Relaxed structures from a DFT study of Mg on In's site at the I2 stacking fault on (0001) in InN (P63mc)

They can include metastable forms and reference structures, such as a clean host or a free molecule. Learned potentials proposed many of the starting structures, and made any amorphous part.

A guest at one site (In95MgN96, charge -1), relaxed in r2SCAN:
192
Lattice="10.6427 -6.1446 0 0 12.2892 0 -1.7738 -1.0241 22.9259" pbc="T T T"
N 5.322 -3.073 2.148
N 8.869 -3.072 2.148
N 0 0 2.146
N 3.548 0 2.145
N 7.095 0 2.146
N 1.774 3.072 2.145
N 5.322 3.072 2.144
N 8.869 3.072 2.148
N 0 6.144 2.148
N 3.548 6.144 2.146
N 7.095 6.144 2.148
N 1.774 9.216 2.148
In 8.87 -5.121 2.848
In 3.548 -2.048 2.848
In 7.095 -2.048 2.848
In 1.775 1.024 2.846
In 5.321 1.024 2.846
In 8.868 1.024 2.848
In 0.001 4.096 2.848
In 3.548 4.095 2.846
In 7.094 4.096 2.848
In 1.775 7.168 2.848
In 5.321 7.168 2.848
In 0 10.241 2.848
N 8.871 -5.121 5.013
N 3.548 -2.048 5.012
N 7.094 -2.047 5.013
N 1.776 1.025 5.008
N 5.32 1.025 5.008
N 8.867 1.024 5.013
N 0.001 4.095 5.012
N 3.548 4.094 5.008
N 7.094 4.095 5.013
N 1.775 7.166 5.013
N 5.321 7.166 5.013
N 0.001 10.242 5.013
In 5.321 -3.074 5.715
In 8.869 -3.071 5.715
In 0.006 0.003 5.721
In 3.548 0.002 5.721
In 7.09 0.003 5.721
In 1.776 3.071 5.721
In 5.319 3.07 5.721
In 8.87 3.073 5.715
In -0.001 6.144 5.715
In 3.548 6.138 5.721
In 7.097 6.144 5.715
In 1.775 9.216 5.715
N 5.321 -3.076 7.878
N 8.867 -3.07 7.878
N 0.009 0.005 7.881
N 3.548 0 7.877
N 7.087 0.005 7.881
N 1.774 3.072 7.877
N 5.322 3.072 7.877
N 8.872 3.074 7.878
N -0.003 6.146 7.878
N 3.548 6.134 7.881
N 7.099 6.146 7.878
N 1.775 9.213 7.878
In 8.875 -5.12 8.584
In 3.548 -2.046 8.583
In 7.092 -2.044 8.584
In 1.787 1.031 8.624
In 5.309 1.031 8.624
In 8.863 1.025 8.584
In 0.003 4.095 8.583
In 3.548 4.082 8.623
In 7.093 4.095 8.583
In 1.776 7.163 8.584
In 5.32 7.163 8.584
In 0.004 10.245 8.584
N 8.876 -5.115 10.754
N 3.548 -2.051 10.752
N 7.088 -2.045 10.754
N 8.863 1.03 10.754
N 1.822 1.052 10.772
N 5.274 1.052 10.772
N 3.548 4.041 10.771
N -0.002 4.098 10.752
N 7.098 4.098 10.752
N 1.773 7.161 10.754
N 5.323 7.161 10.754
N 0.009 10.244 10.754
In 7.095 -4.096 11.45
In 1.785 -0.984 11.443
In 5.311 -0.984 11.443
In 8.869 -1.024 11.448
In 0.04 2.038 11.443
In 7.056 2.038 11.443
In 1.804 5.092 11.443
In 5.293 5.091 11.443
In 8.87 5.121 11.448
In 0 8.193 11.45
In 3.548 8.192 11.448
Mg 3.548 2.048 11.459
N 7.095 -4.096 13.627
N 1.775 -1.025 13.626
N 5.32 -1.025 13.626
N 8.868 -1.023 13.625
N 0 2.05 13.626
N 3.547 2.048 13.572
N 7.095 2.05 13.626
N 1.772 5.12 13.626
N 5.323 5.12 13.626
N 8.87 5.121 13.625
N 0 8.193 13.627
N 3.548 8.191 13.625
In 5.32 -3.067 14.314
In 8.873 -3.073 14.314
In 0.003 0.002 14.315
In 3.548 0.033 14.293
In 7.091 0.002 14.314
In 1.802 3.056 14.293
In 5.292 3.056 14.293
In 8.864 3.071 14.314
In 0.003 6.141 14.314
In 3.548 6.14 14.314
In 7.091 6.141 14.314
In 1.775 9.222 14.314
N 5.321 -3.073 16.489
N 8.868 -3.072 16.489
N 0 0 16.49
N 3.548 0 16.481
N 7.095 0 16.489
N 1.774 3.072 16.481
N 5.321 3.072 16.481
N 8.869 3.073 16.489
N -0.001 6.145 16.489
N 3.547 6.145 16.489
N 7.096 6.145 16.489
N 1.774 9.216 16.489
In 7.095 -4.096 17.175
In 1.778 -1.022 17.171
In 5.318 -1.022 17.171
In 8.868 -1.024 17.176
In 3.547 2.048 17.167
In 0.003 2.051 17.171
In 7.092 2.051 17.17
In 1.773 5.116 17.171
In 5.322 5.116 17.171
In 8.869 5.121 17.176
In 0 8.193 17.175
In 3.548 8.192 17.176
N 7.095 -4.097 19.349
N 1.774 -1.024 19.346
N 5.321 -1.024 19.346
N 8.869 -1.024 19.349
N 0 2.049 19.346
N 3.548 2.048 19.344
N 7.095 2.048 19.346
N 1.774 5.121 19.346
N 5.322 5.12 19.346
N 8.869 5.12 19.349
N 0 8.193 19.349
N 3.548 8.193 19.349
In 5.321 -3.072 20.039
In 8.869 -3.073 20.039
In 0.001 0 20.036
In 3.548 0.001 20.036
In 7.095 0 20.038
In 1.774 3.072 20.036
In 5.321 3.072 20.036
In 8.868 3.072 20.039
In 0.001 6.144 20.039
In 3.548 6.144 20.038
In 7.094 6.144 20.039
In 1.774 9.217 20.039
N 5.321 -3.073 22.21
N 8.868 -3.072 22.21
N 0 0 22.208
N 3.548 0 22.207
N 7.095 0 22.209
N 1.774 3.072 22.207
N 5.322 3.072 22.208
N 8.869 3.072 22.21
N 0 6.144 22.21
N 3.548 6.144 22.209
N 7.095 6.144 22.21
N 1.774 9.216 22.21
In 7.095 -4.097 22.906
In 1.774 -1.024 22.903
In 5.321 -1.024 22.904
In 8.869 -1.024 22.906
In 0 2.048 22.903
In 3.548 2.048 22.903
In 7.095 2.048 22.906
In 1.774 5.12 22.904
In 5.321 5.12 22.905
In 8.869 5.12 22.904
In 0 8.192 22.906
In 3.548 8.192 22.905

A guest at one site (In95MgN96, charge -1), relaxed in r2SCAN:
192
Lattice="10.6427 -6.1446 0 0 12.2892 0 -1.7738 -1.0241 22.9259" pbc="T T T"
N 0.001 0 2.143
N 3.548 0 2.143
N 1.774 3.072 2.143
N 5.321 -3.072 2.152
N 8.871 -3.073 2.151
N 7.095 0.001 2.152
N 5.321 3.072 2.151
N 8.871 3.073 2.152
N 0.001 6.143 2.152
N 3.548 6.143 2.152
N 7.097 6.145 2.152
N 1.774 9.218 2.151
In 8.874 -5.122 2.857
In 3.547 -2.043 2.857
In 7.096 -2.049 2.854
In 1.774 1.024 2.853
In 5.317 1.022 2.857
In 8.87 1.024 2.855
In 0.004 4.093 2.857
In 3.544 4.093 2.857
In 7.095 4.096 2.854
In 1.774 7.169 2.854
In 5.322 7.169 2.855
In 0.001 10.246 2.857
N 8.876 -5.122 5.017
N 3.546 -2.042 5.017
N 7.095 -2.048 5.017
N 1.774 1.024 5.001
N 5.316 1.022 5.017
N 8.87 1.024 5.019
N 0.005 4.092 5.017
N 3.544 4.092 5.017
N 7.097 4.097 5.017
N 1.774 7.167 5.017
N 5.322 7.169 5.019
N 0.002 10.247 5.017
In 5.317 -3.069 5.72
In 8.871 -3.073 5.718
In 7.09 0.003 5.72
In 5.32 3.071 5.718
In 8.875 3.076 5.72
In 0.001 6.138 5.72
In 3.548 6.138 5.72
In 7.101 6.147 5.72
In 1.774 9.219 5.718
In 0.014 0.008 5.755
In 3.535 0.008 5.755
In 1.774 3.057 5.755
N 5.315 -3.07 7.884
N 8.867 -3.071 7.881
N 0.046 0.026 7.898
N 3.503 0.026 7.898
N 7.09 0.005 7.884
N 1.775 3.02 7.898
N 5.325 3.074 7.881
N 8.877 3.075 7.884
N -0.001 6.137 7.884
N 3.55 6.137 7.884
N 7.102 6.15 7.884
N 1.775 9.214 7.881
In 8.909 -5.131 8.566
In 3.538 -2.009 8.566
In 7.095 -2.048 8.572
Mg 1.774 1.024 8.572
In 5.283 1.013 8.566
In 8.87 1.024 8.573
In 0.03 4.068 8.566
In 3.52 4.068 8.566
In 7.097 4.097 8.572
In 1.775 7.168 8.572
In 5.322 7.169 8.573
In 0.011 10.28 8.566
N 8.87 -5.119 10.748
N 3.547 -2.049 10.748
N 7.095 -2.048 10.749
N 1.775 1.024 10.688
N 5.322 1.025 10.748
N 0 4.096 10.748
N 3.549 4.096 10.748
N 7.097 4.097 10.749
N 1.774 7.167 10.749
N 0.002 10.24 10.748
N 8.87 1.024 10.75
N 5.322 7.169 10.75
In 7.101 -4.098 11.44
In 1.774 -0.989 11.417
In 5.318 -1.022 11.441
In 8.873 -1.028 11.44
In 0.031 2.031 11.417
In 3.518 2.031 11.417
In 7.091 2.046 11.44
In 1.774 5.116 11.441
In 5.318 5.117 11.44
In 8.873 5.123 11.441
In 0.002 8.198 11.44
In 3.547 8.198 11.44
N 7.095 -4.096 13.622
N 1.774 -1.024 13.612
N 5.322 -1.024 13.622
N 8.869 -1.024 13.622
N 0 2.048 13.612
N 3.548 2.048 13.612
N 7.096 2.048 13.622
N 1.774 5.12 13.622
N 5.322 5.12 13.622
N 8.869 5.12 13.623
N 0 8.192 13.622
N 3.548 8.192 13.622
In 5.321 -3.072 14.314
In 8.873 -3.075 14.309
In 0.004 0.002 14.308
In 3.544 0.002 14.308
In 7.095 0 14.314
In 1.774 3.068 14.308
In 5.317 3.069 14.309
In 8.869 3.072 14.314
In 0 6.144 14.314
In 3.547 6.144 14.314
In 7.095 6.144 14.314
In 1.774 9.222 14.309
N 5.321 -3.073 16.487
N 8.869 -3.072 16.484
N 0 0 16.484
N 3.548 0 16.484
N 7.095 0 16.487
N 1.774 3.072 16.484
N 5.322 3.072 16.484
N 8.869 3.072 16.487
N 0 6.144 16.487
N 3.548 6.144 16.487
N 7.095 6.144 16.487
N 1.774 9.217 16.484
In 7.096 -4.096 17.177
In 1.774 -1.024 17.175
In 5.321 -1.024 17.177
In 8.869 -1.025 17.177
In 0.001 2.048 17.175
In 3.548 2.048 17.175
In 7.094 2.048 17.177
In 1.774 5.119 17.177
In 5.321 5.119 17.177
In 8.87 5.121 17.176
In 0.001 8.193 17.177
In 3.547 8.193 17.177
N 7.095 -4.096 19.347
N 1.775 -1.025 19.346
N 5.322 -1.024 19.348
N 8.869 -1.024 19.348
N 0 2.049 19.346
N 3.548 2.048 19.346
N 7.095 2.048 19.348
N 1.774 5.121 19.348
N 5.321 5.12 19.348
N 8.869 5.12 19.347
N 0.001 8.192 19.347
N 3.548 8.192 19.348
In 5.322 -3.072 20.044
In 8.869 -3.072 20.043
In 0.001 0 20.04
In 3.548 0 20.042
In 7.095 0 20.044
In 1.775 3.072 20.042
In 5.321 3.072 20.044
In 8.869 3.072 20.042
In 0 6.144 20.044
In 3.548 6.144 20.044
In 7.095 6.145 20.042
In 1.774 9.216 20.043
N 5.321 -3.072 22.212
N 8.869 -3.072 22.21
N 0 0 22.207
N 3.549 0 22.21
N 7.095 0 22.212
N 1.775 3.072 22.21
N 5.322 3.072 22.213
N 8.869 3.071 22.21
N 0 6.144 22.212
N 3.548 6.144 22.212
N 7.095 6.145 22.21
N 1.774 9.216 22.21
In 3.547 -4.096 22.913
In 7.096 -4.097 22.912
In 1.774 -1.024 22.908
In 5.321 -1.024 22.913
In 0.001 2.048 22.908
In 3.548 2.048 22.912
In 7.096 2.048 22.913
In -1.773 5.12 22.913
In 1.774 5.119 22.913
In 5.322 5.121 22.913
In 0 8.193 22.912
In -1.773 11.265 22.907

A guest at one site (In95MgN96, charge -1), relaxed in r2SCAN:
192
Lattice="10.6427 -6.1446 0 0 12.2892 0 -1.7738 -1.0241 22.9259" pbc="T T T"
N 5.322 -3.072 2.146
N 8.87 -3.072 2.145
N 0.001 0 2.144
N 3.549 0 2.144
N 7.096 0 2.146
N 1.775 3.072 2.144
N 5.322 3.072 2.145
N 8.87 3.072 2.146
N 0.001 6.144 2.146
N 3.549 6.144 2.146
N 7.096 6.145 2.146
N 1.775 9.217 2.145
In 8.87 -5.121 2.841
In 3.548 -2.048 2.841
In 7.096 -2.049 2.841
In 1.775 1.024 2.84
In 5.322 1.024 2.841
In 8.87 1.024 2.842
In 0.001 4.096 2.841
In 3.548 4.096 2.841
In 7.096 4.096 2.841
In 1.774 7.169 2.841
In 5.322 7.169 2.842
In 0.001 10.241 2.841
N 8.87 -5.121 5.009
N 3.548 -2.048 5.009
N 7.096 -2.049 5.01
N 1.775 1.024 5.008
N 5.322 1.025 5.01
N 8.87 1.024 5.01
N 0.001 4.095 5.009
N 3.549 4.096 5.01
N 7.097 4.097 5.009
N 1.774 7.169 5.01
N 5.322 7.169 5.01
N 0.001 10.241 5.009
In 5.321 -3.071 5.711
In 8.87 -3.073 5.711
In 0.001 0 5.71
In 3.548 0.001 5.711
In 7.096 0 5.709
In 1.775 3.072 5.711
In 5.324 3.073 5.711
In 8.871 3.073 5.711
In 0.001 6.143 5.711
In 3.549 6.145 5.709
In 7.097 6.145 5.711
In 1.774 9.217 5.711
N 5.319 -3.07 7.876
N 8.869 -3.073 7.875
N 0.001 0 7.874
N 3.548 0.002 7.875
N 7.096 0 7.874
N 1.776 3.071 7.875
N 5.326 3.074 7.876
N 8.871 3.072 7.875
N 0.001 6.141 7.876
N 3.549 6.145 7.874
N 7.097 6.146 7.875
N 1.773 9.217 7.875
In 8.872 -5.122 8.588
In 3.544 -2.045 8.587
In 7.095 -2.048 8.58
In 1.773 1.023 8.588
In 5.323 1.025 8.58
In 8.871 1.023 8.58
In 0.001 4.091 8.587
In 3.55 4.096 8.58
In 7.101 4.099 8.587
In 1.774 7.168 8.58
In 5.322 7.17 8.58
In 0.001 10.243 8.588
N 8.87 -5.121 10.749
N 7.092 -2.047 10.749
N 1.774 1.024 10.749
N 5.325 1.026 10.749
N 8.87 1.02 10.749
N 3.552 4.098 10.749
N 1.774 7.165 10.749
N 5.319 7.171 10.749
N 0.001 10.241 10.749
N 3.539 -2.043 10.753
N 0.001 4.086 10.753
N 7.105 4.102 10.753
In 7.098 -4.098 11.459
In 1.762 -1.017 11.502
In 5.316 -1.023 11.461
In 8.871 -1.03 11.461
In 0.001 2.033 11.502
In 3.546 2.047 11.459
In 7.1 2.053 11.461
In 1.773 5.115 11.461
In 5.328 5.122 11.461
In 8.882 5.128 11.502
In 0.001 8.195 11.459
In 3.544 8.197 11.461
N 7.092 -4.095 13.628
N 5.316 -1.019 13.631
N 8.867 -1.032 13.631
N 3.551 2.05 13.628
N 7.103 2.05 13.631
N 1.776 5.112 13.631
N 5.328 5.126 13.631
N 0 8.189 13.628
N 3.54 8.195 13.631
N 1.726 -0.997 13.651
N 0 1.993 13.651
N 8.917 5.148 13.651
In 5.321 -3.072 14.322
In 8.897 -3.102 14.316
Mg 0 0 14.335
In 3.509 -0.01 14.316
In 7.095 0 14.324
In 1.746 3.043 14.316
In 5.323 3.072 14.322
In 8.88 3.11 14.316
In 0 6.143 14.322
In 3.548 6.144 14.324
In 7.134 6.135 14.316
In 1.763 9.255 14.316
N 0 0 16.441
N 5.321 -3.072 16.493
N 8.869 -3.072 16.492
N 3.548 -0.001 16.492
N 7.096 0 16.495
N 1.774 3.072 16.492
N 5.323 3.072 16.493
N 8.869 3.072 16.492
N 0 6.143 16.493
N 3.548 6.144 16.495
N 7.095 6.144 16.492
N 1.774 9.216 16.492
In 7.098 -4.098 17.173
In 1.745 -1.008 17.152
In 5.317 -1.022 17.176
In 8.87 -1.03 17.176
In 0.001 2.014 17.152
In 3.546 2.047 17.173
In 7.1 2.051 17.176
In 1.774 5.115 17.176
In 5.327 5.122 17.176
In 8.898 5.137 17.152
In 0 8.195 17.173
In 3.544 8.196 17.176
N 7.095 -4.096 19.349
N 1.775 -1.024 19.342
N 0.001 2.048 19.342
N 3.549 2.048 19.35
N 8.869 5.12 19.342
N 0.001 8.192 19.35
N 5.323 -1.025 19.351
N 8.87 -1.024 19.351
N 7.095 2.048 19.351
N 1.774 5.121 19.351
N 5.321 5.12 19.351
N 3.549 8.192 19.351
In 5.323 -3.073 20.037
In 8.873 -3.075 20.032
In 0.001 0 20.027
In 3.544 -0.002 20.032
In 7.096 0 20.038
In 1.771 3.07 20.032
In 5.321 3.072 20.037
In 8.87 3.077 20.032
In 0.001 6.145 20.037
In 3.548 6.144 20.038
In 7.1 6.142 20.032
In 1.774 9.221 20.032
N 5.322 -3.072 22.211
N 8.87 -3.073 22.208
N 0.001 0 22.206
N 3.548 0 22.208
N 7.096 0 22.211
N 1.774 3.072 22.208
N 5.322 3.072 22.211
N 8.87 3.072 22.208
N 0.001 6.144 22.211
N 3.548 6.144 22.211
N 7.096 6.144 22.208
N 1.774 9.217 22.208
In 7.097 -4.097 22.899
In -1.772 -1.024 22.898
In 1.774 -1.024 22.898
In 5.321 -1.024 22.901
In 8.87 -1.025 22.901
In 0.001 2.047 22.898
In 3.548 2.048 22.899
In 7.097 2.049 22.9
In 1.775 5.119 22.901
In 5.323 5.121 22.9
In 0.001 8.193 22.899
In 3.547 8.193 22.901

A guest at one site (In95MgN96, charge -1), relaxed in r2SCAN:
192
Lattice="10.6427 -6.1446 0 0 12.2892 0 -1.7738 -1.0241 22.9259" pbc="T T T"
N 0 0.001 2.141
N 5.323 -3.072 2.156
N 8.871 -3.078 2.156
N 3.541 0.002 2.156
N 7.095 0.001 2.157
N 1.772 3.066 2.156
N 5.32 3.072 2.156
N 8.874 3.078 2.156
N 0 6.147 2.156
N 3.548 6.145 2.157
N 7.102 6.147 2.156
N 1.769 9.222 2.156
In 8.883 -5.128 2.896
In 7.101 -2.051 2.858
In 3.546 -2.047 2.856
In 1.76 1.017 2.896
In 5.316 1.022 2.858
In 8.869 1.031 2.858
In 0 4.095 2.856
In 3.543 4.093 2.858
In 7.097 4.098 2.856
In 1.774 7.175 2.858
In 5.327 7.166 2.858
In 0 10.257 2.896
N 8.914 -5.146 5.039
N 3.551 -2.05 5.019
N 7.103 -2.05 5.022
N 1.729 0.999 5.039
N 5.316 1.019 5.022
N 8.867 1.032 5.022
N 0 4.101 5.019
N 3.54 4.094 5.022
N 7.092 4.095 5.019
N 1.776 7.177 5.022
N 5.327 7.163 5.022
N 0 10.293 5.039
In 5.323 -3.073 5.707
In 8.88 -3.109 5.701
Mg 0 0 5.71
In 3.51 0.01 5.701
In 7.095 0 5.709
In 1.763 3.035 5.701
In 5.321 3.072 5.707
In 8.896 3.101 5.701
In 0 6.146 5.707
In 3.548 6.145 5.709
In 7.133 6.154 5.701
In 1.747 9.245 5.701
N 0 0 7.818
N 5.323 -3.073 7.878
N 8.869 -3.072 7.877
N 3.548 0 7.877
N 7.095 0 7.88
N 1.774 3.073 7.877
N 5.321 3.072 7.878
N 8.869 3.072 7.877
N 0 6.146 7.878
N 3.548 6.145 7.88
N 7.095 6.145 7.877
N 1.774 9.217 7.877
In 8.899 -5.138 8.537
In 1.744 1.007 8.537
In 0 10.276 8.538
In 7.1 -2.051 8.564
In 3.546 -2.047 8.561
In 5.316 1.022 8.564
In 8.87 1.03 8.564
In 0 4.094 8.561
In 3.543 4.093 8.564
In 7.097 4.098 8.561
In 1.773 7.175 8.564
In 5.327 7.166 8.564
N 8.869 -5.12 10.734
N 3.548 -2.048 10.743
N 7.095 -2.048 10.745
N 1.774 1.024 10.733
N 5.322 1.024 10.745
N 8.869 1.024 10.745
N 0 4.097 10.743
N 3.548 4.097 10.745
N 7.095 4.096 10.744
N 1.774 7.169 10.745
N 5.321 7.169 10.745
N 0 10.241 10.734
In 7.1 -4.099 11.435
In 1.77 -1.022 11.433
In 5.321 -1.024 11.44
In 8.87 -1.024 11.44
In 0 2.044 11.433
In 3.543 2.046 11.435
In 7.095 2.049 11.44
In 1.773 5.121 11.44
In 5.322 5.12 11.44
In 8.873 5.123 11.433
In 0 8.199 11.435
In 3.548 8.194 11.44
N 7.095 -4.096 13.617
N 1.774 -1.024 13.615
N 5.321 -1.024 13.62
N 8.869 -1.023 13.62
N 0 2.049 13.615
N 3.547 2.048 13.617
N 7.095 2.048 13.62
N 1.774 5.121 13.62
N 5.321 5.121 13.62
N 8.869 5.121 13.615
N 0 8.193 13.617
N 3.548 8.193 13.62
In 5.322 -3.072 14.316
In 8.87 -3.073 14.314
In 0 0.001 14.313
In 3.547 0 14.315
In 7.095 0 14.317
In 1.773 3.072 14.315
In 5.32 3.072 14.315
In 8.869 3.073 14.314
In 0 6.146 14.316
In 3.547 6.145 14.317
In 7.096 6.145 14.314
In 1.773 9.218 14.314
N 5.321 -3.071 16.486
N 8.869 -3.071 16.485
N 0.001 0.001 16.484
N 3.548 0.001 16.486
N 7.095 0 16.487
N 1.774 3.073 16.486
N 5.321 3.073 16.486
N 8.869 3.072 16.485
N 0 6.145 16.486
N 3.547 6.146 16.487
N 7.095 6.146 16.485
N 1.774 9.217 16.485
In 7.095 -4.095 17.181
In 1.774 -1.023 17.181
In 5.321 -1.023 17.183
In 8.869 -1.024 17.183
In 0 2.049 17.181
In 3.547 2.049 17.183
In 7.095 2.049 17.181
In 1.774 5.121 17.183
In 5.321 5.121 17.181
In 8.869 5.121 17.179
In 0 8.194 17.181
In 3.547 8.194 17.183
N 7.096 -4.095 19.348
N 1.774 -1.024 19.348
N 0 2.05 19.348
N 7.094 2.049 19.348
N 5.321 5.121 19.348
N 8.869 5.121 19.345
N 0.001 8.193 19.348
N 5.321 -1.023 19.351
N 8.869 -1.023 19.351
N 3.547 2.049 19.351
N 1.774 5.121 19.351
N 3.548 8.194 19.351
In 0 0.001 20.046
In 8.869 3.073 20.046
In 7.095 6.145 20.046
In 5.322 -3.072 20.051
In 8.869 -3.072 20.051
In 3.547 0 20.051
In 7.095 0.002 20.051
In 1.773 3.073 20.051
In 5.322 3.073 20.051
In 0 6.146 20.051
In 3.548 6.145 20.051
In 1.773 9.218 20.051
N 5.323 -3.072 22.216
N 8.869 -3.073 22.216
N 0 0 22.208
N 3.546 0 22.216
N 7.095 0.002 22.216
N 1.773 3.072 22.216
N 5.322 3.074 22.216
N 8.869 3.073 22.208
N 0 6.147 22.216
N 3.549 6.144 22.216
N 7.096 6.145 22.208
N 1.773 9.218 22.216
In 3.547 -4.095 22.918
In 7.096 -4.101 22.922
In -1.774 -1.023 22.918
In 1.769 -1.022 22.922
In 5.321 -1.023 22.919
In -0.001 2.044 22.922
In 3.548 2.049 22.918
In 7.099 2.052 22.922
In -1.774 5.12 22.918
In 1.774 5.121 22.919
In 5.326 5.123 22.922
In -0.004 8.197 22.922

A guest at one site (In95MgN96, charge -1), relaxed in r2SCAN:
192
Lattice="10.6427 -6.1446 0 0 12.2892 0 -1.7738 -1.0241 22.9259" pbc="T T T"
N 8.869 -3.072 2.149
N 0.001 0 2.14
N 3.548 0 2.14
N 1.775 3.073 2.14
N 5.323 3.073 2.149
N 1.775 9.217 2.149
N 5.323 -3.072 2.15
N 7.096 0 2.15
N 8.869 3.072 2.15
N 0.001 6.146 2.15
N 3.548 6.146 2.15
N 7.095 6.145 2.15
In 8.874 -5.122 2.83
In 3.548 -2.043 2.83
In 7.097 -2.048 2.836
In 1.775 1.025 2.826
In 5.318 1.022 2.83
In 8.87 1.024 2.837
In 0.005 4.094 2.83
In 3.544 4.094 2.83
In 7.095 4.096 2.836
In 1.775 7.17 2.836
In 5.322 7.169 2.837
In 0.001 10.246 2.83
N 8.87 -5.12 5.006
N 3.549 -2.048 5.006
N 7.096 -2.048 5.01
N 1.775 1.025 5.004
N 5.322 1.024 5.006
N 8.87 1.024 5.01
N 0.001 4.097 5.006
N 3.548 4.097 5.006
N 7.096 4.097 5.01
N 1.775 7.169 5.01
N 5.322 7.169 5.01
N 0.001 10.241 5.006
In 5.321 -3.071 5.699
In 8.871 -3.072 5.698
In 0.002 0.001 5.696
In 3.548 0.001 5.697
In 7.095 0.001 5.7
In 1.775 3.072 5.697
In 5.321 3.072 5.698
In 8.871 3.073 5.699
In 0.001 6.144 5.699
In 3.548 6.144 5.7
In 7.097 6.145 5.699
In 1.775 9.218 5.698
N 5.323 -3.072 7.87
N 8.87 -3.071 7.869
N 0.001 0.001 7.868
N 3.549 0 7.868
N 7.096 0.001 7.871
N 1.775 3.073 7.868
N 5.321 3.072 7.869
N 8.87 3.073 7.87
N 0.001 6.146 7.87
N 3.549 6.145 7.871
N 7.096 6.145 7.87
N 1.775 9.217 7.869
In 8.87 -5.12 8.567
In 3.549 -2.048 8.568
In 7.096 -2.048 8.569
In 1.775 1.025 8.566
In 5.322 1.024 8.569
In 8.87 1.025 8.57
In 0.001 4.097 8.568
In 3.548 4.096 8.569
In 7.095 4.096 8.568
In 1.775 7.169 8.569
In 5.322 7.169 8.57
In 0.001 10.241 8.567
N 8.869 -5.12 10.74
N 3.549 -2.048 10.741
N 7.096 -2.048 10.743
N 1.775 1.025 10.739
N 5.322 1.025 10.743
N 8.87 1.024 10.744
N 0.001 4.098 10.741
N 3.548 4.097 10.744
N 7.095 4.096 10.741
N 1.774 7.169 10.743
N 5.322 7.169 10.744
N 0.001 10.241 10.74
In 1.774 -1.024 11.448
In 0.001 2.048 11.448
In 8.869 5.121 11.448
In 7.097 -4.097 11.453
In 5.322 -1.024 11.453
In 8.87 -1.024 11.453
In 3.547 2.048 11.453
In 7.096 2.049 11.453
In 1.774 5.12 11.453
In 5.322 5.121 11.453
In 0.001 8.194 11.453
In 3.548 8.193 11.453
N 7.097 -4.097 13.624
N 1.774 -1.024 13.615
N 5.321 -1.023 13.624
N 8.869 -1.025 13.624
N 0 2.048 13.615
N 3.547 2.048 13.624
N 7.096 2.049 13.624
N 1.774 5.119 13.624
N 5.323 5.121 13.624
N 8.87 5.121 13.615
N 0 8.195 13.624
N 3.547 8.194 13.624
In 5.323 -3.073 14.332
In 8.874 -3.075 14.335
In 0 0 14.332
In 3.543 -0.002 14.335
In 7.096 0 14.333
In 1.77 3.069 14.335
In 5.321 3.072 14.332
In 8.87 3.078 14.335
In 0 6.146 14.332
In 3.548 6.145 14.333
In 7.1 6.143 14.335
In 1.773 9.222 14.335
N 5.32 -3.072 16.495
N 8.874 -3.077 16.496
N 0 0 16.48
N 3.541 -0.002 16.496
N 7.095 0 16.497
N 1.769 3.068 16.496
N 5.323 3.073 16.495
N 8.871 3.079 16.496
N 0 6.143 16.495
N 3.548 6.145 16.497
N 7.102 6.143 16.496
N 1.772 9.224 16.496
In 7.097 -4.097 17.196
In 1.76 -1.016 17.236
In 5.316 -1.021 17.198
In 8.87 -1.03 17.198
In 0 2.032 17.236
In 3.546 2.047 17.196
In 7.101 2.052 17.198
In 1.774 5.114 17.198
In 5.327 5.123 17.198
In 8.883 5.129 17.236
In 0 8.195 17.196
In 3.543 8.196 17.198
N 7.092 -4.094 19.359
N 1.729 -0.998 19.38
N 5.316 -1.018 19.362
N 8.867 -1.032 19.362
N 0 1.996 19.38
N 3.551 2.05 19.359
N 7.103 2.051 19.362
N 1.776 5.113 19.362
N 5.327 5.126 19.362
N 8.914 5.147 19.38
N 0 8.189 19.359
N 3.54 8.195 19.362
In 5.32 -3.072 20.047
In 8.896 -3.1 20.041
In 3.51 -0.009 20.041
In 7.095 0 20.049
In 1.747 3.044 20.041
In 5.323 3.073 20.047
In 8.88 3.11 20.041
In 0 6.144 20.047
In 3.548 6.145 20.049
In 7.133 6.135 20.041
In 1.763 9.255 20.041
Mg 0 0 20.052
N 5.321 -3.072 22.218
N 8.869 -3.072 22.218
N 0 0 22.162
N 3.548 0 22.218
N 7.096 0 22.221
N 1.774 3.073 22.218
N 5.323 3.073 22.218
N 8.869 3.072 22.218
N 0 6.144 22.218
N 3.548 6.145 22.221
N 7.095 6.145 22.218
N 1.775 9.217 22.218
In 3.544 -4.093 22.901
In 7.098 -4.097 22.898
In -1.744 -1.007 22.876
In 1.745 -1.007 22.876
In 5.317 -1.022 22.901
In 0.001 2.014 22.876
In 3.546 2.047 22.898
In 7.1 2.052 22.901
In -1.772 5.115 22.901
In 1.773 5.115 22.901
In 5.327 5.123 22.901
In 0.001 8.196 22.898
